Relaxed crystal structures

NaO3 (Imm2), relaxed in PBE:
{"group": "Imm2", "cell": {"a": 3.611, "b": 5.334, "c": 5.921}, "sites": [["Na", "2a", 0, 0, 0], ["O", "2a", 0, 0, 0.4965], ["O", "4d", 0, 0.2119, 0.6236]]}

Na3CrO4 (Pmn21), relaxed in PBE:
{"group": "Pmn2_1", "cell": {"a": 7.082, "b": 6.128, "c": 5.619}, "sites": [["Na", "2a", 0, 0.1475, 0], ["Na", "4b", 0.2445, 0.3254, 0.4974], ["Cr", "2a", 0, 0.8216, 0.4891], ["O", "2a", 0, 0.0878, 0.5849], ["O", "2a", 0, 0.8137, 0.1853], ["O", "4b", 0.2007, 0.6918, 0.5877]]}

NaFeO3 (R-3), relaxed in PBE:
{"group": "R-3", "cell": {"a": 4.995, "c": 15.762}, "sites": [["Na", "6c", 0, 0, 0.3602], ["Fe", "6c", 0, 0, 0.1635], ["O", "18f", 0.3286, 0.0574, 0.2324]]}

NaMn2O4 (C2/m), relaxed in PBE:
{"group": "C2/m", "cell": {"a": 10.467, "b": 5.905, "c": 5.992, "beta": 122}, "sites": [["Na", "4i", 0.3808, 0, 0.6112], ["Mn", "2a", 0, 0, 0], ["Mn", "2c", 0, 0, 0.5], ["Mn", "4e", 0.25, 0.25, 0], ["O", "4i", 0.2193, 0, 0.1856], ["O", "4i", 0.2608, 0, 0.8106], ["O", "8j", 0.0332, 0.2146, 0.7703]]}

NaLa2MnO6 (P21/c), relaxed in PBE:
{"group": "P2_1/n", "cell": {"a": 5.551, "b": 5.877, "c": 7.917, "beta": 89.98}, "sites": [["La", "4e", 0.4847, 0.067, 0.2518], ["Na", "2a", 0, 0, 0], ["Mn", "2d", 0.5, 0.5, 0], ["O", "4e", 0.2196, 0.3301, 0.0471], ["O", "4e", 0.5966, 0.4639, 0.2249], ["O", "4e", 0.3365, 0.7738, 0.0555]]}

Na2FeTeO6 (P-1), relaxed in PBE:
{"group": "P-1", "cell": {"a": 5.49, "b": 5.539, "c": 7.453, "alpha": 89.25, "beta": 89.36, "gamma": 84.97}, "sites": [["Na", "2i", 0.0001, 0.468, 0.7495], ["Na", "2i", 0.4875, 0.0309, 0.2486], ["Fe", "1a", 0, 0, 0], ["Fe", "1h", 0.5, 0.5, 0.5], ["Te", "1b", 0, 0, 0.5], ["Te", "1e", 0.5, 0.5, 0], ["O", "2i", 0.0861, 0.9946, 0.7588], ["O", "2i", 0.1983, 0.2616, 0.4639], ["O", "2i", 0.2345, 0.3039, 0.0337], ["O", "2i", 0.2746, 0.7926, 0.0515], ["O", "2i", 0.2894, 0.7684, 0.4436], ["O", "2i", 0.4174, 0.5368, 0.7404]]}

NaY2FeO6 (P21/c), relaxed in PBE:
{"group": "P2_1/n", "cell": {"a": 5.304, "b": 5.745, "c": 7.706, "beta": 91}, "sites": [["Y", "4e", 0.4766, 0.0745, 0.2561], ["Na", "2a", 0, 0, 0], ["Fe", "2d", 0.5, 0.5, 0], ["O", "4e", 0.2135, 0.332, 0.0514], ["O", "4e", 0.6286, 0.4397, 0.2229], ["O", "4e", 0.3419, 0.7758, 0.0788]]}
